Relaxed structures from a DFT study of an adatom of N on free-standing monolayer 2H-MoSe2

They can include metastable forms and reference structures, such as a clean host or a free molecule. Learned potentials proposed many of the starting structures, and made any amorphous part.

A slab (Mo36NSe72, charge +2, net moment 1 μB), relaxed in r2SCAN+rVV10:
109
Lattice="19.822 0 0 -9.911 17.1663 0 0 0 19" pbc="T T F"
Se 3.327 1.92 7.583
Se 6.626 1.915 7.567
Se 9.925 1.914 7.56
Se 13.227 1.917 7.577
Se 16.537 1.917 7.606
Se -1.649 4.722 7.636
Se 1.657 4.755 7.602
Se 4.972 4.779 7.567
Se 8.279 4.779 7.558
Se 11.58 4.777 7.571
Se 14.878 4.767 7.601
Se -3.306 7.614 7.606
Se -0.01 7.602 7.602
Se 3.303 7.626 7.569
Se 6.621 7.637 7.56
Se 9.928 7.638 7.571
Se 13.223 7.633 7.591
Se -4.97 10.495 7.606
Se -1.669 10.48 7.592
Se 1.639 10.478 7.572
Se 4.954 10.484 7.561
Se 8.275 10.495 7.577
Se 11.569 10.5 7.601
Se -0.017 13.345 7.572
Se 3.294 13.345 7.563
Se 6.605 13.341 7.573
Se -6.646 13.376 7.637
Se -3.332 13.356 7.602
Se 9.929 13.362 7.606
Se -4.965 16.223 7.602
Se -1.655 16.213 7.57
Se 1.646 16.213 7.561
Se 4.946 16.215 7.573
Se 8.27 16.218 7.646
Se 0.015 1.876 7.672
Se -8.279 16.24 7.673
Mo 6.622 0.015 9.236
Mo 9.912 0.005 9.221
Mo 13.202 0.002 9.228
Mo 4.986 2.878 9.236
Mo 8.278 2.873 9.219
Mo 11.569 2.868 9.228
Mo 3.325 5.726 9.236
Mo 6.628 5.731 9.219
Mo 9.923 5.728 9.226
Mo 13.218 5.723 9.248
Mo 1.653 8.573 9.237
Mo 4.961 8.58 9.221
Mo 8.269 8.584 9.228
Mo 11.566 8.584 9.248
Mo -0.007 11.439 9.235
Mo 3.299 11.436 9.221
Mo 6.603 11.431 9.227
Mo -1.659 14.31 9.237
Mo 1.643 14.304 9.221
Mo 4.943 14.297 9.225
Mo 0.006 0.003 9.346
Mo 16.482 0.008 9.257
Mo 3.328 0.062 9.281
Mo 1.718 2.85 9.281
Mo 18.167 2.819 9.318
Mo 14.87 2.858 9.26
Mo 0.01 5.696 9.271
Mo 16.519 5.71 9.274
Mo -1.655 8.573 9.257
Mo 14.865 8.581 9.26
Mo -3.314 11.445 9.257
Mo 9.91 11.447 9.26
Mo 13.205 11.449 9.275
Mo -4.972 14.326 9.272
Mo 8.248 14.269 9.257
Mo 11.525 14.322 9.319
Se 6.647 1.927 10.89
Se 9.919 1.912 10.882
Se 13.197 1.903 10.897
Se 3.389 1.956 10.946
Se -1.652 4.767 10.944
Se 1.697 4.795 10.922
Se 4.993 4.792 10.889
Se 8.275 4.777 10.882
Se 11.56 4.768 10.895
Se 14.853 4.767 10.921
Se -3.305 7.629 10.922
Se 0.009 7.627 10.91
Se 3.318 7.637 10.89
Se 6.616 7.633 10.882
Se 9.91 7.626 10.895
Se 13.211 7.626 10.913
Se -4.956 10.488 10.923
Se -1.65 10.491 10.907
Se 1.651 10.487 10.888
Se 4.948 10.481 10.882
Se 8.247 10.476 10.896
Se 11.555 10.478 10.921
Se 3.288 13.342 10.88
Se 6.571 13.317 10.897
Se -6.608 13.351 10.944
Se -3.301 13.359 10.91
Se -0.002 13.352 10.888
Se 8.106 16.123 10.902
Se -4.91 16.238 10.922
Se -1.638 16.22 10.891
Se 1.64 16.209 10.882
Se 4.908 16.197 10.897
Se 16.481 1.892 10.951
Se 9.88 13.325 10.951
Se 0.113 2.045 11.078
Se -8.085 16.241 11.077
N 0.27 0.156 11.442

A slab (Mo36NSe72, net moment 1 μB), relaxed in r2SCAN+rVV10:
109
Lattice="19.822 0 0 -9.911 17.1663 0 0 0 19" pbc="T T F"
Se 3.31 1.91 7.618
Se 6.623 1.911 7.592
Se 9.932 1.913 7.605
Se 1.647 4.781 7.617
Se 4.967 4.779 7.592
Se 8.28 4.78 7.6
Se 11.583 4.774 7.63
Se -3.311 7.613 7.65
Se -0.015 7.619 7.624
Se 3.301 7.636 7.597
Se 6.624 7.643 7.605
Se 9.926 7.643 7.631
Se -4.973 10.491 7.649
Se -1.668 10.48 7.624
Se 1.642 10.486 7.607
Se 4.955 10.493 7.613
Se -3.319 13.343 7.624
Se -0.008 13.344 7.607
Se 3.305 13.351 7.631
Se -4.946 16.201 7.617
Se -1.646 16.206 7.597
Se 1.654 16.21 7.612
Se 0 1.894 7.715
Se 13.243 1.912 7.656
Se 16.536 1.865 7.735
Se -1.658 4.73 7.685
Se 14.881 4.751 7.669
Se 13.218 7.631 7.65
Se 8.278 10.512 7.656
Se 11.555 10.511 7.669
Se -6.643 13.364 7.685
Se 6.61 13.36 7.685
Se 9.884 13.387 7.735
Se -8.269 16.218 7.714
Se 4.964 16.21 7.684
Se 8.296 16.233 7.922
Mo 3.36 0.009 9.294
Mo 6.627 0.004 9.255
Mo 9.907 0 9.259
Mo 1.688 2.904 9.295
Mo 4.98 2.874 9.251
Mo 8.271 2.866 9.252
Mo 11.565 2.864 9.285
Mo 14.873 2.858 9.346
Mo -3.304 5.721 9.325
Mo 0.008 5.728 9.298
Mo 3.317 5.735 9.256
Mo 6.619 5.729 9.252
Mo 9.919 5.726 9.276
Mo 13.219 5.721 9.307
Mo -4.954 8.583 9.307
Mo -1.654 8.58 9.29
Mo 1.648 8.581 9.265
Mo 4.954 8.578 9.259
Mo 8.264 8.583 9.285
Mo 11.565 8.587 9.307
Mo -6.608 11.444 9.325
Mo -3.307 11.442 9.29
Mo -0.008 11.439 9.268
Mo 3.289 11.43 9.271
Mo 6.585 11.418 9.301
Mo 9.913 11.45 9.346
Mo -4.946 14.308 9.297
Mo -1.655 14.302 9.265
Mo 1.633 14.299 9.271
Mo 4.925 14.287 9.327
Mo 3.27 17.159 9.3
Mo -1.64 2.853 9.385
Mo 8.194 14.243 9.43
Mo -8.259 14.318 9.384
Mo 6.521 17.141 9.43
Mo 0.126 0.071 9.48
Se 3.36 1.939 10.934
Se 6.626 1.917 10.908
Se 9.902 1.906 10.921
Se 1.69 4.81 10.942
Se 4.974 4.779 10.908
Se 8.259 4.768 10.916
Se 11.553 4.767 10.946
Se 0.009 7.641 10.942
Se 3.308 7.631 10.918
Se 6.602 7.621 10.921
Se 9.906 7.621 10.946
Se -1.648 10.492 10.94
Se 1.639 10.48 10.926
Se 4.923 10.455 10.936
Se -0.015 13.344 10.926
Se 3.253 13.321 10.946
Se -3.289 13.353 10.942
Se -4.899 16.224 10.942
Se -1.648 16.214 10.917
Se 1.606 16.202 10.935
Se 13.185 1.906 10.965
Se 16.509 1.914 11.042
Se 0.098 2.039 11.028
Se -1.638 4.8 10.99
Se 14.86 4.779 10.985
Se -3.298 7.64 10.965
Se 13.215 7.629 10.964
Se -4.943 10.489 10.965
Se 8.244 10.465 10.966
Se 11.569 10.478 10.985
Se 6.507 13.24 11.014
Se -6.572 13.347 10.99
Se 9.913 13.34 11.042
Se -8.094 16.23 11.027
Se 4.809 16.181 11.014
Se 7.746 15.917 11.375
N 9.277 16.797 11.408

A slab (Mo36NSe72, net moment 1 μB), relaxed in r2SCAN+rVV10:
109
Lattice="19.822 0 0 -9.911 17.1663 0 0 0 19" pbc="T T F"
Se 3.323 1.9 7.014
Se 6.613 1.905 7.034
Se 9.911 1.905 7.036
Se 13.21 1.906 7.034
Se 16.5 1.901 7.015
Se -1.656 4.785 7.02
Se 1.656 4.786 7.019
Se 4.958 4.768 7.034
Se 8.261 4.768 7.034
Se 11.562 4.768 7.034
Se 14.865 4.768 7.035
Se -3.305 7.635 7.033
Se 0 7.63 7.038
Se 3.306 7.635 7.033
Se 6.608 7.63 7.034
Se 9.911 7.629 7.035
Se 13.214 7.63 7.034
Se -4.955 10.491 7.037
Se -1.651 10.491 7.038
Se 1.652 10.491 7.037
Se 4.955 10.491 7.037
Se 8.259 10.49 7.035
Se 11.563 10.49 7.035
Se -6.604 13.348 7.035
Se 6.605 13.348 7.035
Se -3.303 13.351 7.038
Se 0 13.351 7.039
Se 3.303 13.351 7.038
Se 9.911 13.351 7.038
Se -8.254 16.202 7.026
Se -4.955 16.211 7.039
Se -1.651 16.211 7.037
Se 1.651 16.211 7.037
Se 4.955 16.211 7.039
Se 8.254 16.202 7.026
Se 0 1.903 7.063
Mo 3.299 0.005 8.69
Mo 6.61 0 8.693
Mo 9.911 -0.001 8.694
Mo 13.213 0 8.693
Mo 16.524 0.005 8.69
Mo 1.704 2.877 8.668
Mo 4.958 2.855 8.689
Mo 8.26 2.861 8.692
Mo 11.562 2.861 8.692
Mo 14.865 2.854 8.69
Mo 18.119 2.876 8.671
Mo -3.303 5.728 8.688
Mo 0 5.717 8.689
Mo 3.303 5.728 8.687
Mo 6.61 5.722 8.69
Mo 9.911 5.721 8.692
Mo 13.213 5.722 8.691
Mo -4.956 8.583 8.693
Mo -1.654 8.584 8.694
Mo 1.654 8.584 8.693
Mo 4.957 8.583 8.692
Mo 8.259 8.583 8.692
Mo 11.563 8.583 8.692
Mo -6.607 11.443 8.694
Mo -3.303 11.444 8.695
Mo 0 11.443 8.696
Mo 3.304 11.444 8.695
Mo 6.608 11.443 8.694
Mo 9.911 11.442 8.693
Mo -8.252 14.304 8.693
Mo -4.955 14.302 8.695
Mo -1.652 14.305 8.695
Mo 1.653 14.305 8.695
Mo 4.956 14.302 8.694
Mo 8.253 14.305 8.693
Mo 9.91 17.123 8.692
Se 0.002 1.92 10.271
Se 6.609 1.908 10.35
Se -1.66 4.771 10.347
Se 1.661 4.77 10.346
Se 4.956 4.768 10.344
Se 8.26 4.768 10.349
Se 11.563 4.768 10.35
Se 14.866 4.768 10.345
Se 0 7.625 10.347
Se 3.306 7.63 10.35
Se 6.608 7.628 10.349
Se 9.911 7.629 10.349
Se 13.214 7.628 10.349
Se 9.911 13.35 10.348
Se -4.958 16.215 10.347
Se 4.959 16.215 10.347
Se 3.308 1.909 10.353
Se 9.911 1.907 10.35
Se 13.213 1.907 10.35
Se 16.514 1.908 10.354
Se -3.305 7.63 10.35
Se -4.956 10.489 10.351
Se -1.651 10.489 10.353
Se 1.652 10.489 10.353
Se 4.956 10.489 10.351
Se 8.26 10.489 10.35
Se 11.562 10.489 10.351
Se -6.605 13.348 10.353
Se 6.606 13.348 10.353
Se -3.303 13.351 10.353
Se 0 13.351 10.352
Se 3.304 13.351 10.353
Se -8.252 16.203 10.356
Se -1.652 16.213 10.352
Se 1.652 16.213 10.352
Se 8.253 16.203 10.356
N 0.006 1.77 11.986

A slab (Mo36NSe72, charge +1), relaxed in r2SCAN+rVV10:
109
Lattice="19.822 0 0 -9.911 17.1663 0 0 0 19" pbc="T T F"
Se 3.321 1.917 7.585
Se 6.625 1.913 7.579
Se 9.929 1.914 7.595
Se 13.237 1.912 7.635
Se 14.876 4.749 7.648
Se 1.651 4.776 7.598
Se 4.97 4.78 7.579
Se 8.279 4.779 7.589
Se 11.579 4.773 7.616
Se -3.312 7.615 7.63
Se -0.011 7.621 7.607
Se 3.305 7.634 7.586
Se 6.623 7.641 7.595
Se 9.923 7.641 7.616
Se 13.215 7.629 7.633
Se -4.972 10.489 7.63
Se -1.665 10.482 7.608
Se 1.646 10.487 7.595
Se 4.961 10.493 7.602
Se 8.275 10.507 7.635
Se 11.551 10.507 7.648
Se -3.315 13.345 7.607
Se -0.005 13.347 7.595
Se 3.304 13.351 7.61
Se -4.949 16.207 7.598
Se -1.646 16.21 7.586
Se 1.657 16.215 7.601
Se -0.002 1.905 7.656
Se 16.532 1.868 7.699
Se -1.658 4.741 7.651
Se -6.633 13.358 7.651
Se 6.623 13.364 7.668
Se 9.884 13.382 7.699
Se -8.261 16.21 7.656
Se 4.975 16.218 7.667
Se 8.293 16.232 7.779
Mo 6.622 0.007 9.242
Mo 9.909 0.002 9.25
Mo 4.977 2.873 9.238
Mo 8.27 2.868 9.243
Mo 3.318 5.73 9.243
Mo 6.62 5.728 9.243
Mo 4.957 8.579 9.25
Mo 3.338 0.022 9.262
Mo 13.191 0 9.287
Mo 14.872 2.848 9.321
Mo 18.175 2.847 9.337
Mo 1.688 2.878 9.262
Mo 11.566 2.864 9.273
Mo 0.006 5.721 9.274
Mo 9.918 5.725 9.265
Mo 13.217 5.719 9.291
Mo 16.519 5.716 9.302
Mo -4.956 8.582 9.289
Mo -1.654 8.579 9.273
Mo 1.652 8.579 9.252
Mo 8.264 8.584 9.273
Mo 11.562 8.586 9.291
Mo -3.307 11.443 9.272
Mo -0.005 11.44 9.255
Mo 3.296 11.435 9.259
Mo 6.597 11.423 9.287
Mo 13.21 11.446 9.301
Mo 9.904 11.454 9.321
Mo -4.952 14.309 9.274
Mo -1.655 14.306 9.252
Mo 1.641 14.302 9.258
Mo 4.934 14.292 9.298
Mo 11.555 14.315 9.337
Mo 0.089 0.05 9.383
Mo 8.201 14.321 9.378
Mo 6.592 17.107 9.378
Se 3.352 1.934 10.915
Se 6.623 1.917 10.898
Se 9.903 1.908 10.912
Se 1.683 4.788 10.915
Se 4.972 4.776 10.898
Se 8.26 4.768 10.909
Se 11.555 4.768 10.935
Se -3.298 7.635 10.946
Se 0.009 7.634 10.924
Se 3.308 7.627 10.907
Se 6.604 7.621 10.913
Se 9.907 7.622 10.935
Se 13.214 7.628 10.948
Se -4.947 10.491 10.946
Se -1.649 10.491 10.924
Se 1.643 10.482 10.912
Se 4.93 10.461 10.924
Se -0.012 13.347 10.912
Se 3.264 13.328 10.93
Se -3.295 13.356 10.924
Se -4.922 16.229 10.914
Se -1.652 16.216 10.906
Se 1.614 16.204 10.924
Se 13.19 1.908 10.953
Se 16.522 1.896 10.996
Se 0.075 2.007 10.989
Se -1.639 4.785 10.96
Se 14.863 4.772 10.962
Se 8.248 10.468 10.954
Se 11.565 10.485 10.962
Se 6.524 13.265 10.979
Se -6.585 13.353 10.959
Se 9.904 13.36 10.996
Se -8.133 16.226 10.988
Se 4.839 16.182 10.979
N 9.278 16.799 11.3
Se 7.765 15.928 11.421

A slab (Mo36NSe72, charge +1, net moment 2 μB), relaxed in r2SCAN+rVV10:
109
Lattice="19.822 0 0 -9.911 17.1663 0 0 0 19" pbc="T T F"
Se 3.319 1.915 7.608
Se 6.629 1.915 7.578
Se 9.933 1.916 7.596
Se 1.655 4.791 7.602
Se 4.974 4.782 7.579
Se 8.282 4.781 7.589
Se 11.582 4.773 7.622
Se -3.314 7.613 7.635
Se -0.013 7.621 7.61
Se 3.306 7.64 7.584
Se 6.627 7.644 7.596
Se 9.925 7.643 7.622
Se 13.214 7.629 7.639
Se -4.975 10.489 7.636
Se -1.667 10.481 7.61
Se 1.645 10.488 7.598
Se 4.958 10.493 7.611
Se -3.317 13.343 7.61
Se -0.005 13.346 7.598
Se 3.307 13.353 7.637
Se -4.934 16.203 7.603
Se -1.641 16.208 7.584
Se 1.656 16.213 7.611
Se 0.006 1.923 7.687
Se 13.242 1.912 7.657
Se -1.662 4.737 7.672
Se 14.876 4.745 7.662
Se 8.277 10.511 7.657
Se 11.548 10.51 7.662
Se -6.639 13.357 7.672
Se 6.607 13.357 7.709
Se -8.242 16.209 7.687
Se 4.961 16.208 7.709
Se 16.53 1.85 7.752
Se 9.868 13.39 7.752
Se 8.277 16.222 7.947
Mo 6.633 0.007 9.243
Mo 4.985 2.878 9.24
Mo 8.273 2.869 9.243
Mo 3.323 5.739 9.243
Mo 6.622 5.729 9.243
Mo 3.373 0.008 9.282
Mo 9.905 0.003 9.252
Mo 1.695 2.916 9.282
Mo 11.563 2.866 9.282
Mo 0.01 5.73 9.285
Mo 9.919 5.726 9.268
Mo 13.217 5.721 9.299
Mo 16.515 5.721 9.314
Mo -1.655 8.58 9.276
Mo 1.65 8.58 9.253
Mo 4.956 8.575 9.252
Mo 8.264 8.579 9.282
Mo 11.564 8.584 9.299
Mo 14.865 8.582 9.294
Mo -3.308 11.442 9.276
Mo -0.008 11.439 9.258
Mo 3.288 11.428 9.271
Mo 6.585 11.407 9.31
Mo 13.213 11.44 9.314
Mo -4.943 14.309 9.285
Mo -1.655 14.304 9.253
Mo 1.631 14.299 9.271
Mo 4.915 14.281 9.347
Mo 3.261 17.164 9.31
Mo 0.168 0.096 9.445
Mo -1.638 2.865 9.376
Mo 14.868 2.86 9.351
Mo 9.911 11.445 9.351
Mo -8.248 14.314 9.376
Mo 8.181 14.225 9.47
Mo 6.5 17.138 9.47
Se 3.367 1.943 10.921
Se 6.63 1.919 10.899
Se 9.897 1.909 10.916
Se 1.698 4.823 10.932
Se 4.978 4.781 10.899
Se 8.26 4.768 10.909
Se 11.551 4.771 10.942
Se 0.008 7.642 10.93
Se 3.307 7.63 10.909
Se 6.603 7.616 10.917
Se 9.908 7.617 10.942
Se 4.916 10.44 10.937
Se -1.651 10.49 10.927
Se 1.633 10.475 10.919
Se -0.022 13.342 10.919
Se -3.288 13.351 10.93
Se -4.885 16.224 10.932
Se -1.649 16.215 10.909
Se 1.589 16.202 10.937
Se 13.175 1.916 10.971
Se 0.104 2.083 11.02
Se -1.639 4.813 10.98
Se 14.856 4.788 10.981
Se -3.299 7.642 10.953
Se 13.215 7.629 10.955
Se -4.941 10.487 10.953
Se 8.247 10.451 10.971
Se 11.575 10.471 10.981
Se 6.48 13.202 11.04
Se -6.562 13.339 10.98
Se 3.234 13.311 10.954
Se -8.054 16.213 11.02
Se 4.763 16.176 11.04
N 9.126 16.713 11.031
Se 16.507 1.929 11.053
Se 9.925 13.33 11.053
Se 7.658 15.865 11.422

A slab (Mo36NSe72, charge +1), relaxed in r2SCAN+rVV10:
109
Lattice="19.822 0 0 -9.911 17.1663 0 0 0 19" pbc="T T F"
Se 8.258 4.737 7.55
Se -1.657 4.793 7.532
Se 1.659 4.792 7.532
Se -3.306 7.642 7.525
Se 3.308 7.642 7.525
Se 6.605 7.606 7.53
Se 9.912 7.596 7.531
Se 13.219 7.606 7.531
Se 0.001 7.659 7.523
Se -4.956 10.497 7.54
Se -1.655 10.521 7.541
Se 1.657 10.521 7.541
Se 4.958 10.497 7.54
Se 8.256 10.463 7.539
Se 11.568 10.463 7.539
Se 0 1.903 7.625
Se 3.291 1.877 7.595
Se 6.595 1.888 7.587
Se 9.912 1.891 7.578
Se 13.229 1.888 7.589
Se 16.532 1.877 7.597
Se 4.955 4.743 7.551
Se 11.566 4.737 7.55
Se 14.869 4.743 7.553
Se 9.912 13.311 7.567
Se -6.618 13.354 7.575
Se -3.326 13.382 7.584
Se 0.001 13.382 7.573
Se 3.328 13.383 7.584
Se 6.62 13.354 7.576
Se -5.017 16.235 7.631
Se -1.669 16.224 7.594
Se 1.671 16.224 7.595
Se 5.019 16.236 7.633
Se -8.325 16.215 7.692
Se 8.327 16.216 7.694
Mo 9.912 -0.001 9.247
Mo 8.256 2.85 9.231
Mo 11.567 2.85 9.231
Mo -1.674 2.925 9.222
Mo 1.675 2.924 9.221
Mo 4.945 2.855 9.239
Mo 14.878 2.854 9.241
Mo -3.306 5.743 9.192
Mo 3.308 5.743 9.191
Mo 6.607 5.708 9.199
Mo 9.912 5.699 9.201
Mo 13.216 5.708 9.2
Mo 0.001 5.756 9.183
Mo -1.655 8.602 9.185
Mo 1.657 8.603 9.185
Mo 4.96 8.58 9.187
Mo 8.259 8.552 9.188
Mo 11.565 8.552 9.188
Mo 14.864 8.58 9.188
Mo 6.613 11.42 9.208
Mo 9.912 11.389 9.209
Mo 13.211 11.421 9.208
Mo -3.311 11.451 9.21
Mo 0.001 11.459 9.208
Mo 3.313 11.451 9.21
Mo -1.659 14.314 9.24
Mo 1.661 14.314 9.24
Mo 3.254 0.012 9.319
Mo 6.588 0 9.263
Mo 13.235 0.001 9.264
Mo 16.57 0.012 9.321
Mo 8.298 14.218 9.268
Mo 11.526 14.218 9.267
Mo -4.987 14.306 9.257
Mo 4.989 14.306 9.259
Mo 0.002 0.029 9.386
Se -3.304 7.648 10.847
Se 3.306 7.647 10.846
Se 6.604 7.616 10.849
Se 9.912 7.606 10.85
Se 13.219 7.616 10.85
Se 0.001 7.661 10.841
Se 6.604 1.918 10.903
Se 9.911 1.91 10.895
Se 13.219 1.918 10.905
Se 3.288 1.954 10.924
Se 16.536 1.955 10.926
Se 0.001 2.112 10.854
Se -1.656 4.841 10.862
Se 1.658 4.84 10.861
Se 4.951 4.787 10.864
Se 8.258 4.768 10.869
Se 11.566 4.768 10.869
Se 14.873 4.787 10.866
Se 8.255 10.433 10.859
Se 11.569 10.434 10.859
Se -4.954 10.471 10.859
Se -1.653 10.496 10.858
Se 1.655 10.495 10.858
Se 4.956 10.47 10.859
Se 9.913 13.224 10.925
Se -6.603 13.283 10.907
Se -3.31 13.342 10.889
Se 0.001 13.349 10.886
Se 3.312 13.342 10.89
Se 6.605 13.282 10.908
Se -4.969 16.206 10.937
Se -1.654 16.212 10.907
Se 1.655 16.211 10.908
Se 4.969 16.206 10.938
Se -8.217 16 11.083
Se 8.218 15.996 11.088
N 9.91 16.764 11.477

A slab (Mo36NSe72, charge +1, net moment 2 μB), relaxed in HSE06:
109
Lattice="19.6876 0 0 -9.8438 17.05 0 0 0 19" pbc="T T F"
Se 3.295 1.902 7.613
Se 6.584 1.902 7.582
Se 9.867 1.903 7.6
Se 8.227 4.749 7.593
Se 11.504 4.741 7.625
Se 1.644 4.76 7.606
Se 4.94 4.75 7.582
Se -3.291 7.562 7.64
Se -0.013 7.57 7.614
Se 3.284 7.589 7.588
Se 6.582 7.593 7.6
Se 9.858 7.592 7.625
Se 13.126 7.578 7.642
Se -4.94 10.419 7.64
Se -1.655 10.411 7.614
Se 1.635 10.419 7.602
Se 4.926 10.424 7.616
Se -3.294 13.254 7.614
Se -0.003 13.256 7.602
Se 3.288 13.265 7.643
Se -4.9 16.093 7.606
Se -1.629 16.099 7.589
Se 1.647 16.103 7.616
Se 0.006 1.911 7.692
Se 13.154 1.899 7.662
Se -1.65 4.704 7.677
Se 14.777 4.714 7.667
Se 8.222 10.441 7.662
Se 11.471 10.439 7.667
Se -6.595 13.268 7.677
Se 6.566 13.27 7.716
Se -8.186 16.099 7.691
Se 4.932 16.101 7.716
Se 16.418 1.836 7.759
Se 9.799 13.3 7.759
Se 8.22 16.113 7.945
Mo 6.588 0.007 9.24
Mo 9.839 0.003 9.249
Mo 8.217 2.85 9.239
Mo 4.951 2.858 9.237
Mo 3.3 5.702 9.24
Mo 6.577 5.691 9.239
Mo 4.923 8.519 9.249
Mo 3.35 0.007 9.28
Mo 11.485 2.848 9.278
Mo 14.768 2.843 9.349
Mo 1.681 2.898 9.28
Mo 0.011 5.692 9.282
Mo 9.853 5.688 9.264
Mo 13.128 5.683 9.296
Mo 16.404 5.684 9.312
Mo -4.922 8.525 9.291
Mo -1.643 8.523 9.273
Mo 1.639 8.524 9.25
Mo 8.209 8.522 9.278
Mo 11.486 8.527 9.296
Mo 6.541 11.332 9.308
Mo -3.284 11.365 9.273
Mo -0.007 11.362 9.255
Mo 3.267 11.352 9.269
Mo 9.846 11.368 9.349
Mo 13.124 11.364 9.312
Mo -4.909 14.213 9.282
Mo -1.643 14.207 9.251
Mo 1.621 14.203 9.269
Mo 4.884 14.186 9.347
Mo 3.241 17.048 9.308
Mo 0.164 0.095 9.441
Mo -1.627 2.845 9.375
Mo -8.193 14.219 9.375
Mo 8.129 14.133 9.47
Mo 6.461 17.024 9.47
Se 3.345 1.931 10.91
Se 6.585 1.907 10.888
Se 9.83 1.897 10.906
Se 4.944 4.749 10.888
Se 8.205 4.737 10.898
Se 11.473 4.74 10.931
Se 1.687 4.792 10.922
Se -3.275 7.592 10.944
Se 0.009 7.591 10.92
Se 3.286 7.579 10.899
Se 6.558 7.565 10.906
Se 9.842 7.565 10.931
Se 13.127 7.578 10.945
Se -4.906 10.417 10.944
Se -1.638 10.42 10.918
Se 1.623 10.405 10.91
Se 4.883 10.37 10.928
Se 3.214 13.222 10.945
Se -3.265 13.262 10.92
Se -0.021 13.252 10.91
Se -4.85 16.115 10.922
Se -1.637 16.105 10.899
Se 1.579 16.093 10.928
Se 13.085 1.904 10.961
Se 16.392 1.923 11.045
Se 0.105 2.068 11.009
Se -1.627 4.782 10.971
Se 14.756 4.758 10.971
Se 8.192 10.38 10.961
Se 11.499 10.399 10.971
Se 6.438 13.112 11.032
Se 9.861 13.234 11.045
Se -6.516 13.25 10.971
Se -8 16.106 11.009
Se 4.731 16.069 11.032
N 9.068 16.601 11.031
Se 7.604 15.757 11.418

A slab (Mo36NSe72, charge +1), relaxed in HSE06:
109
Lattice="19.6876 0 0 -9.8438 17.05 0 0 0 19" pbc="T T F"
Se 0 7.61 7.549
Se 0 1.892 7.646
Se 3.269 1.858 7.627
Se 6.549 1.872 7.619
Se 9.844 1.876 7.609
Se 13.139 1.872 7.619
Se 16.419 1.858 7.628
Se 4.92 4.709 7.581
Se 8.201 4.702 7.579
Se 11.487 4.702 7.579
Se 14.768 4.708 7.581
Se -1.648 4.762 7.556
Se 1.648 4.762 7.556
Se 9.844 7.541 7.558
Se -3.285 7.591 7.551
Se 3.285 7.592 7.551
Se 6.559 7.552 7.557
Se 13.13 7.552 7.558
Se -4.923 10.426 7.568
Se 4.923 10.426 7.568
Se 8.197 10.389 7.564
Se 11.491 10.389 7.564
Se -1.645 10.452 7.57
Se 1.645 10.452 7.57
Se 9.844 13.217 7.594
Se -6.576 13.265 7.604
Se -3.306 13.294 7.615
Se 0 13.292 7.604
Se 3.307 13.294 7.615
Se 6.576 13.265 7.603
Se -1.66 16.114 7.627
Se 1.661 16.114 7.627
Se -8.274 16.107 7.717
Se -4.99 16.127 7.667
Se 4.991 16.127 7.667
Se 8.275 16.107 7.717
Mo -1.664 2.907 9.24
Mo 1.665 2.907 9.24
Mo -3.284 5.705 9.211
Mo 0 5.718 9.201
Mo 3.284 5.705 9.211
Mo 6.561 5.667 9.221
Mo 9.844 5.659 9.222
Mo 13.127 5.667 9.221
Mo -1.645 8.545 9.205
Mo 1.646 8.545 9.205
Mo 4.925 8.522 9.207
Mo 8.202 8.492 9.208
Mo 11.487 8.491 9.208
Mo 14.763 8.522 9.208
Mo 6.568 11.343 9.228
Mo 9.844 11.308 9.226
Mo 13.12 11.343 9.228
Mo -3.29 11.374 9.232
Mo 0 11.382 9.23
Mo 3.291 11.374 9.231
Mo 3.22 0.011 9.348
Mo 6.54 0 9.29
Mo 13.148 0 9.29
Mo 16.468 0.011 9.348
Mo 4.91 2.834 9.263
Mo 8.199 2.829 9.255
Mo 11.489 2.829 9.255
Mo 14.778 2.833 9.263
Mo 8.245 14.121 9.287
Mo 11.443 14.12 9.287
Mo -4.958 14.209 9.282
Mo -1.65 14.217 9.264
Mo 1.65 14.217 9.264
Mo 4.958 14.209 9.282
Mo 0 17.048 9.272
Mo 0.001 0.034 9.395
Se 3.262 1.946 10.94
Se 6.558 1.905 10.921
Se 9.844 1.896 10.912
Se 13.131 1.905 10.921
Se 16.427 1.946 10.94
Se 0.001 2.101 10.861
Se 8.201 4.735 10.884
Se 11.487 4.735 10.884
Se -1.644 4.81 10.873
Se 1.645 4.81 10.873
Se 4.915 4.756 10.878
Se 14.773 4.755 10.879
Se -3.282 7.596 10.859
Se 0 7.608 10.853
Se 3.283 7.596 10.859
Se 6.559 7.563 10.862
Se 9.844 7.553 10.862
Se 13.13 7.563 10.862
Se -4.922 10.399 10.873
Se -1.643 10.424 10.872
Se 1.643 10.424 10.872
Se 4.923 10.399 10.872
Se 8.199 10.36 10.871
Se 11.49 10.36 10.871
Se 9.844 13.126 10.934
Se -6.564 13.191 10.922
Se 6.565 13.191 10.922
Se -3.291 13.251 10.906
Se 0 13.257 10.902
Se 3.291 13.25 10.906
Se -1.644 16.101 10.925
Se 1.645 16.1 10.925
Se -4.94 16.097 10.955
Se 4.941 16.096 10.956
Se -8.169 15.877 11.12
Se 8.167 15.876 11.121
N 9.843 16.661 11.451
